Relaxed crystal structures

Ba2CoO4 (P21/c), relaxed in r2SCAN+U:
{"group": "P2_1/n", "cell": {"a": 5.992, "b": 7.628, "c": 10.409, "beta": 92.69}, "sites": [["Ba", "4e", 0.2607, 0.3482, 0.5802], ["Ba", "4e", 0.2689, 1.0039, 0.3085], ["Co", "4e", 0.2443, 0.7767, 0.5813], ["O", "4e", 0.2789, 0.0076, 0.5754], ["O", "4e", 0.0187, 0.7198, 0.679], ["O", "4e", 0.4998, 0.673, 0.638], ["O", "4e", 0.1885, 0.683, 0.4233]]}

KCoP2O7 (P21/c), relaxed in r2SCAN+U:
{"group": "P2_1/c", "cell": {"a": 7.354, "b": 10.105, "c": 8.042, "beta": 106.54}, "sites": [["K", "4e", 0.1795, 0.323, 0.0534], ["Co", "4e", 0.2349, 0.6004, 0.7622], ["P", "4e", 0.4462, 0.6406, 0.1911], ["P", "4e", 0.135, 0.5972, 0.3305], ["O", "4e", 0.3461, 0.566, 0.3199], ["O", "4e", 0.0787, 0.7346, 0.257], ["O", "4e", 0.4559, 0.7871, 0.2367], ["O", "4e", 0.3189, 0.6078, 0.0101], ["O", "4e", 0.6438, 0.5838, 0.2282], ["O", "4e", 0.1443, 0.5889, 0.5203], ["O", "4e", 1.0073, 0.4934, 0.221]]}

LiCoP2O7 (P21), relaxed in r2SCAN+U:
{"group": "P2_1", "cell": {"a": 4.814, "b": 8.01, "c": 6.944, "beta": 108.36}, "sites": [["Li", "2a", 0.8344, 0.385, 0.8305], ["Co", "2a", 0.2144, 0.2484, 0.23], ["P", "2a", 0.788, 0.4597, 0.415], ["P", "2a", 0.5948, 0.0675, 0.978], ["O", "2a", 0.3873, 0.0688, 0.1045], ["O", "2a", 0.8079, 0.2122, 0.0188], ["O", "2a", 0.2523, 0.3996, 0.0068], ["O", "2a", 0.6003, 0.5938, 0.2544], ["O", "2a", 0.6058, 0.3055, 0.4163], ["O", "2a", 0.0568, 0.4187, 0.3528], ["O", "2a", 0.8734, 0.5491, 0.6174]]}

CoMnO4 (C2/c), relaxed in r2SCAN+U:
{"group": "C2/c", "cell": {"a": 7.928, "b": 7.902, "c": 5.622, "beta": 133.99}, "sites": [["Co", "4a", 0, 0, 0], ["Mn", "4c", 0.25, 0.25, 0], ["O", "8f", 0.0044, 0.2358, 0.5301], ["O", "8f", 0.2184, 0.0111, 0.9699]]}

CoGe4O10 (P42/mnm), relaxed in r2SCAN+U:
{"group": "P4_2/mnm", "cell": {"a": 4.377, "c": 14.382}, "sites": [["Co", "2a", 0, 0, 0], ["Ge", "4e", 0, 0, 0.1992], ["Ge", "4e", 0, 0, 0.4], ["O", "4f", 0.3029, 0.3029, 0], ["O", "8j", 0.3061, 0.3061, 0.2001], ["O", "8j", 0.3065, 0.3065, 0.4003]]}

K2CoSi3O9 (P63/m), relaxed in r2SCAN+U:
{"group": "P6_3/m", "cell": {"a": 6.648, "c": 9.719}, "sites": [["K", "4f", "1/3", "2/3", 0.0559], ["Co", "2b", 0, 0, 0], ["Si", "6h", 0.3675, 0.2378, 0.25], ["O", "6h", 0.4891, 0.075, 0.25], ["O", "12i", 0.238, 0.2252, 0.1083]]}

Rb2CoSi3O9 (P-1), relaxed in r2SCAN+U:
{"group": "P-1", "cell": {"a": 6.749, "b": 6.749, "c": 9.808, "alpha": 90.42, "beta": 90.02, "gamma": 119.98}, "sites": [["Rb", "2i", 0.3327, 0.6681, 0.442], ["Rb", "2i", 0.3335, 0.6651, 0.0579], ["Co", "1a", 0, 0, 0], ["Co", "1b", 0, 0, 0.5], ["Si", "2i", 0.1387, 0.7702, 0.7494], ["Si", "2i", 0.2297, 0.3682, 0.7475], ["Si", "2i", 0.3683, 0.1388, 0.2468], ["O", "2i", 0.0217, 0.7861, 0.8881], ["O", "2i", 0.0372, 0.792, 0.6059], ["O", "2i", 0.078, 0.4981, 0.7477], ["O", "2i", 0.2063, 0.2374, 0.8871], ["O", "2i", 0.2161, 0.245, 0.6038], ["O", "2i", 0.2316, 0.0231, 0.3835], ["O", "2i", 0.2486, 0.0355, 0.1015], ["O", "2i", 0.4202, 0.9219, 0.7523], ["O", "2i", 0.4981, 0.4203, 0.2499]]}

Rb2CoSi3O9 (P63/m), relaxed in r2SCAN:
{"group": "P6_3/m", "cell": {"a": 6.763, "c": 9.766}, "sites": [["Rb", "4f", "1/3", "2/3", 0.0581], ["Co", "2b", 0, 0, 0], ["Si", "6h", 0.3688, 0.2307, 0.25], ["O", "6h", 0.498, 0.079, 0.25], ["O", "12i", 0.2387, 0.211, 0.1092]]}

LiCo2O4 (Imma), relaxed in r2SCAN+U:
{"group": "Imma", "cell": {"a": 5.686, "b": 5.64, "c": 7.9}, "sites": [["Li", "4e", 0, 0.25, 0.1196], ["Co", "4b", 0, 0, 0.5], ["Co", "4d", 0.25, 0.25, 0.75], ["O", "8h", 0, 0.9697, 0.2593], ["O", "8i", 0.2758, 0.25, 0.9851]]}

LiCoP2O7 (C2), relaxed in r2SCAN+U:
{"group": "C2", "cell": {"a": 6.428, "b": 8.116, "c": 4.476, "beta": 102.49}, "sites": [["Li", "2a", 0, 0.69, 0], ["Co", "2a", 0, 0.3196, 0], ["P", "4c", 0.2116, -0.0163, 0.4116], ["O", "2b", 0, 0.9144, 0.5], ["O", "4c", 0.3731, 0.0011, 0.7137], ["O", "4c", 0.1725, 0.147, 0.2514], ["O", "4c", 0.2575, 0.8443, 0.2015]]}

LiCoP2O7 (P21/c), relaxed in r2SCAN+U:
{"group": "P2_1/c", "cell": {"a": 6.775, "b": 10.182, "c": 7.684, "beta": 110.41}, "sites": [["Li", "4e", 0.1816, 0.3541, 1.0383], ["Co", "4e", 0.2189, 0.6137, 0.7574], ["P", "4e", 0.4966, 0.6543, 0.1931], ["P", "4e", 0.1596, 0.582, 0.3115], ["O", "4e", 0.3998, 0.5711, 0.3231], ["O", "4e", 0.066, 0.7056, 0.2026], ["O", "4e", 0.5404, 0.7909, 0.2742], ["O", "4e", 0.3196, 0.6548, 0.0036], ["O", "4e", 0.6847, 0.5786, 0.1852], ["O", "4e", 0.1645, 0.5854, 0.5102], ["O", "4e", 0.0532, 0.4571, 0.2137]]}
